Relaxed structures from a DFT study of F on C's site next to P on C's site in SiC (P63mc)

They can include metastable forms and reference structures, such as a clean host or a free molecule. Learned potentials proposed many of the starting structures, and made any amorphous part.

A periodic cell (C198FPSi200), relaxed in r2SCAN:
400
Lattice="15.3894 0 0 -7.6947 13.3276 0 0 0 20.1543" pbc="T T T"
Si 1.54 2.662 0
Si 13.849 2.664 -0.001
Si 0.001 5.327 0.001
Si 3.078 5.326 0
C 3.098 0.008 1.845
C 15.372 0.009 1.845
C -4.601 7.977 1.836
C 7.692 7.974 1.841
C -3.053 10.664 1.848
C 6.129 10.671 1.834
C 1.54 2.656 1.892
C 4.619 2.659 1.889
C 7.697 2.661 1.885
C 10.773 2.661 1.886
C 13.85 2.662 1.889
C -3.074 5.324 1.884
C 0.003 5.323 1.89
C 3.079 5.323 1.89
C 6.155 5.316 1.874
C 9.237 5.318 1.867
C -1.533 7.99 1.88
C 1.541 7.991 1.887
C 4.61 7.994 1.872
C -6.147 10.663 1.855
C 0.007 10.659 1.883
C 3.076 10.66 1.884
C -1.533 13.325 1.882
C 1.54 13.325 1.887
C 4.613 13.326 1.882
Si -4.566 9.746 2.427
Si 7.652 9.766 2.388
Si -6.154 12.493 2.419
Si -0.003 1.771 2.52
Si 3.082 1.768 2.52
Si 6.159 1.771 2.518
Si 9.236 1.773 2.518
Si 12.311 1.774 2.518
Si -1.538 4.436 2.522
Si 1.54 4.431 2.524
Si 4.617 4.432 2.519
Si 7.697 4.437 2.51
Si 10.777 4.436 2.514
Si -3.069 7.099 2.51
Si 0.004 7.099 2.518
Si 3.076 7.1 2.517
Si 6.138 7.09 2.476
Si 9.256 7.094 2.463
Si -1.526 9.767 2.509
Si 1.541 9.768 2.517
Si 4.611 9.77 2.506
Si -3.072 12.435 2.5
Si 0.004 12.434 2.518
Si 3.077 12.436 2.518
Si 6.152 12.439 2.499
C 7.652 9.78 4.244
C -4.571 9.756 4.298
C -6.156 12.485 4.273
C 3.08 1.746 4.423
C -0.002 1.753 4.423
C 6.16 1.769 4.414
C 9.236 1.773 4.414
C 12.312 1.772 4.412
C -1.539 4.433 4.417
C 1.542 4.421 4.421
C 4.619 4.427 4.417
C 7.699 4.439 4.408
C 10.775 4.44 4.41
C -3.075 7.108 4.405
C 0.005 7.094 4.412
C 3.08 7.096 4.414
C 6.139 7.093 4.372
C 9.263 7.098 4.351
C -1.527 9.764 4.403
C 1.545 9.764 4.412
C 4.619 9.769 4.409
C -3.072 12.43 4.396
C 0.004 12.432 4.414
C 3.079 12.434 4.414
C 6.153 12.433 4.399
Si -6.148 10.67 4.495
Si 7.705 8.004 4.787
Si 1.54 2.637 5.048
Si 4.614 2.643 5.041
Si 7.697 2.66 5.038
Si 10.776 2.662 5.037
Si 13.853 2.654 5.044
Si -3.076 5.333 5.04
Si 0.003 5.316 5.041
Si 3.079 5.315 5.042
Si 6.159 5.319 5.031
Si 9.238 5.328 5.026
Si -4.611 8.013 5.033
Si -1.532 7.988 5.036
Si 1.539 7.986 5.037
Si 4.612 7.994 5.031
Si -3.06 10.663 5.024
Si 0.008 10.654 5.039
Si 3.077 10.658 5.04
Si 6.153 10.668 5.028
Si -4.621 13.281 5.037
Si -1.536 13.319 5.038
Si 1.54 13.324 5.04
Si 4.616 13.325 5.038
Si 7.699 13.292 5.042
F -6.187 10.753 6.087
C 9.235 0 6.929
C 12.304 0.009 6.927
C 1.541 2.615 6.937
C 4.599 2.618 6.93
C 13.856 2.646 6.931
C 7.698 2.663 6.928
C 10.78 2.66 6.925
C -3.08 5.338 6.93
C 0.006 5.308 6.929
C 3.078 5.308 6.931
C 6.141 5.301 6.927
C 9.259 5.308 6.921
C -1.512 7.981 6.925
C 1.532 7.981 6.926
C 4.573 7.983 6.928
C -4.595 8.059 6.915
P 7.83 8.141 6.942
C -2.987 10.655 6.904
C 0.028 10.653 6.928
C 3.072 10.658 6.93
C 6.106 10.697 6.93
C -4.651 13.188 6.946
C 7.706 13.239 6.948
C -1.533 13.321 6.927
Si -3.041 8.887 7.547
Si 1.536 0.813 7.577
Si 4.589 0.824 7.562
Si 7.693 0.887 7.559
Si 10.773 0.892 7.56
Si 13.867 0.856 7.563
Si 0.006 3.527 7.56
Si 3.07 3.523 7.561
Si 6.138 3.516 7.56
Si 9.251 3.54 7.557
Si 12.315 3.554 7.559
Si 7.711 6.067 7.615
Si -1.531 6.211 7.556
Si 1.538 6.204 7.559
Si 4.608 6.207 7.569
Si 10.769 6.273 7.555
Si 0.006 8.877 7.558
Si 3.045 8.88 7.56
Si 5.976 8.986 7.632
Si -1.502 11.547 7.551
Si 1.544 11.549 7.56
Si 4.594 11.577 7.56
Si -4.53 11.366 7.721
Si 9.536 9.403 7.772
Si 7.669 11.444 7.754
C 1.531 0.876 9.479
C 4.613 0.886 9.46
C 7.693 0.892 9.454
C 10.769 0.896 9.456
C 13.841 0.901 9.462
C 3.075 3.548 9.458
C -0.001 3.552 9.457
C 6.152 3.554 9.456
C 9.234 3.562 9.454
C 12.307 3.565 9.455
C -1.538 6.223 9.454
C 1.538 6.217 9.455
C 4.615 6.222 9.463
C 7.693 6.214 9.484
C 10.766 6.247 9.457
C -3.07 8.898 9.458
C 0.001 8.885 9.456
C 3.068 8.885 9.458
C 6.123 8.916 9.501
C -1.534 11.551 9.456
C 1.535 11.554 9.457
C 4.596 11.56 9.463
C 9.255 8.944 9.569
C -4.595 11.582 9.58
C 7.627 11.593 9.618
Si 3.081 0.02 10.124
Si 6.154 -0.001 10.079
Si 9.231 0.004 10.078
Si 12.306 0.008 10.084
Si 15.363 0.029 10.137
Si -1.545 2.674 10.079
Si 1.534 2.659 10.083
Si 4.614 2.662 10.079
Si 7.695 2.668 10.077
Si 10.772 2.672 10.078
Si -3.083 5.345 10.074
Si -0.003 5.329 10.077
Si 3.073 5.326 10.08
Si 6.148 5.328 10.093
Si 9.243 5.338 10.09
Si -4.607 8.021 10.109
Si -1.538 8 10.08
Si 1.533 7.994 10.081
Si 4.598 7.998 10.103
Si 7.698 8.025 10.08
Si -3.064 10.666 10.121
Si -0.001 10.663 10.08
Si 3.067 10.666 10.083
Si -6.176 10.714 10.178
Si 6.115 10.69 10.154
C -0.004 0.026 12.017
C 3.077 0.02 12.007
C 6.155 0.003 11.97
C 9.232 0.003 11.967
C 12.309 0.005 11.974
C -1.542 2.674 11.971
C 1.537 2.672 11.976
C 4.616 2.669 11.97
C 7.694 2.67 11.966
C 10.771 2.671 11.967
C -3.08 5.339 11.966
C -0.002 5.333 11.967
C 3.075 5.332 11.969
C 6.152 5.333 11.976
C 9.236 5.337 11.974
C -4.607 8.004 11.994
C -1.537 7.999 11.972
C 1.537 7.996 11.97
C 4.607 7.996 11.984
C 7.689 8.005 11.974
C -6.159 10.686 12.044
C -3.068 10.663 12.001
C 0 10.663 11.97
C 3.072 10.662 11.974
C 6.134 10.664 12.023
Si -0.003 1.795 12.619
Si 3.076 1.79 12.615
Si 6.155 1.78 12.597
Si 9.233 1.78 12.596
Si 12.31 1.783 12.599
Si -1.542 4.449 12.596
Si 1.536 4.446 12.599
Si 4.614 4.444 12.601
Si 7.695 4.446 12.598
Si 10.775 4.448 12.599
Si -3.074 7.112 12.607
Si -0.002 7.108 12.599
Si 3.071 7.105 12.604
Si 6.153 7.112 12.603
Si 9.234 7.117 12.601
Si -4.614 9.782 12.625
Si -1.533 9.772 12.611
Si 1.535 9.774 12.6
Si 4.603 9.772 12.622
Si 7.687 9.781 12.626
Si -3.078 12.446 12.612
Si -0.001 12.441 12.597
Si 3.075 12.442 12.599
Si -6.159 12.464 12.639
Si 6.151 12.45 12.621
C -0.002 1.791 14.509
C 3.077 1.788 14.506
C 6.155 1.78 14.492
C 9.233 1.779 14.491
C 12.311 1.782 14.494
C -1.54 4.447 14.492
C 1.537 4.447 14.495
C 4.615 4.445 14.494
C 7.694 4.444 14.492
C 10.774 4.445 14.493
C -3.074 7.109 14.5
C 0 7.108 14.494
C 3.074 7.107 14.497
C 6.153 7.11 14.497
C 9.232 7.111 14.495
C -4.614 9.777 14.512
C -1.535 9.772 14.502
C 1.537 9.773 14.494
C 4.607 9.772 14.509
C 7.69 9.775 14.512
C -3.077 12.444 14.503
C 0 12.44 14.493
C 3.076 12.44 14.494
C 6.152 12.446 14.51
C -6.157 12.452 14.522
Si -0.004 0.011 15.126
Si 3.08 0.009 15.124
Si 6.158 0.003 15.115
Si 9.233 0.002 15.114
Si 12.307 0.005 15.117
Si -1.542 2.673 15.119
Si 1.538 2.674 15.124
Si 4.617 2.671 15.118
Si 7.694 2.667 15.113
Si 10.772 2.668 15.114
Si -3.076 5.333 15.116
Si -0.001 5.333 15.116
Si 3.076 5.331 15.118
Si 6.154 5.332 15.113
Si 9.234 5.333 15.111
Si -4.615 7.997 15.117
Si -1.536 7.996 15.118
Si 1.537 7.996 15.117
Si 4.612 7.995 15.119
Si 7.693 7.997 15.118
Si -6.156 10.667 15.122
Si -3.074 10.665 15.12
Si 0.002 10.663 15.117
Si 3.071 10.663 15.119
Si 6.149 10.665 15.122
C -0.004 0.006 17.01
C 3.081 0.005 17.008
C 6.16 0.003 17.001
C 9.233 0.001 17.003
C 12.306 0.004 17.002
C -1.541 2.67 17.006
C 1.539 2.67 17.01
C 4.618 2.668 17.005
C 7.695 2.665 17.001
C 10.772 2.666 17.003
C -3.076 5.329 17.003
C 0 5.33 17.006
C 3.077 5.33 17.007
C 6.154 5.329 17.001
C 9.234 5.328 16.997
C -4.615 7.994 17.002
C -1.535 7.994 17.005
C 1.538 7.995 17.005
C 4.613 7.994 17.005
C 7.693 7.994 17.002
C -6.156 10.664 17.005
C -3.073 10.664 17.004
C 0.003 10.662 17.004
C 3.073 10.663 17.004
C 6.151 10.664 17.006
Si 1.539 0.893 17.631
Si 4.623 0.892 17.629
Si 7.697 0.89 17.632
Si 10.77 0.89 17.633
Si 13.844 0.893 17.63
Si -0.001 3.554 17.637
Si 3.079 3.554 17.637
Si 6.157 3.552 17.631
Si 9.234 3.552 17.628
Si 12.31 3.554 17.635
Si -1.538 6.218 17.634
Si 1.539 6.218 17.636
Si 4.616 6.217 17.632
Si 7.694 6.214 17.623
Si 10.774 6.214 17.624
Si -3.073 8.884 17.625
Si 0.001 8.885 17.634
Si 3.075 8.885 17.632
Si 6.152 8.883 17.625
Si 9.234 8.884 17.622
Si -4.613 11.553 17.624
Si -1.533 11.554 17.628
Si 1.538 11.552 17.634
Si 4.609 11.555 17.626
Si 7.693 11.553 17.625
C 1.54 0.889 19.522
C 4.627 0.891 19.518
C 7.698 0.888 19.527
C 10.77 0.889 19.528
C 13.841 0.892 19.519
C 6.157 3.548 19.526
C 9.234 3.547 19.522
C 0 3.551 19.533
C 3.079 3.55 19.533
C 12.311 3.551 19.53
C -1.537 6.215 19.529
C 1.54 6.216 19.532
C 4.616 6.215 19.527
C 7.695 6.207 19.513
C 10.775 6.209 19.514
C -3.07 8.883 19.514
C 0.003 8.884 19.528
C 3.075 8.885 19.525
C 6.152 8.882 19.515
C 9.236 8.88 19.512
C -4.609 11.551 19.513
C -1.529 11.554 19.518
C 1.539 11.551 19.528
C 4.606 11.556 19.514
C 7.692 11.551 19.515
Si 3.09 0.005 20.124
Si 6.162 0 20.147
Si 12.307 0.001 20.146
Si 15.379 0.006 20.124
Si 7.696 2.662 20.15
Si -3.076 5.326 20.149
Si 6.155 5.322 20.141
Si 9.236 5.321 20.135
Si -4.609 7.985 20.116
Si -1.535 7.993 20.147
Si 4.612 7.995 20.139
Si 7.693 7.983 20.114
Si -6.15 10.662 20.115
Si -3.063 10.664 20.124
Si 0.004 10.661 20.149
Si 3.075 10.662 20.147
Si 6.141 10.667 20.114
Si 9.234 -0.001 20.152
Si 4.619 2.662 20.152
Si 10.773 2.663 20.151
Si 1.539 7.993 20.152
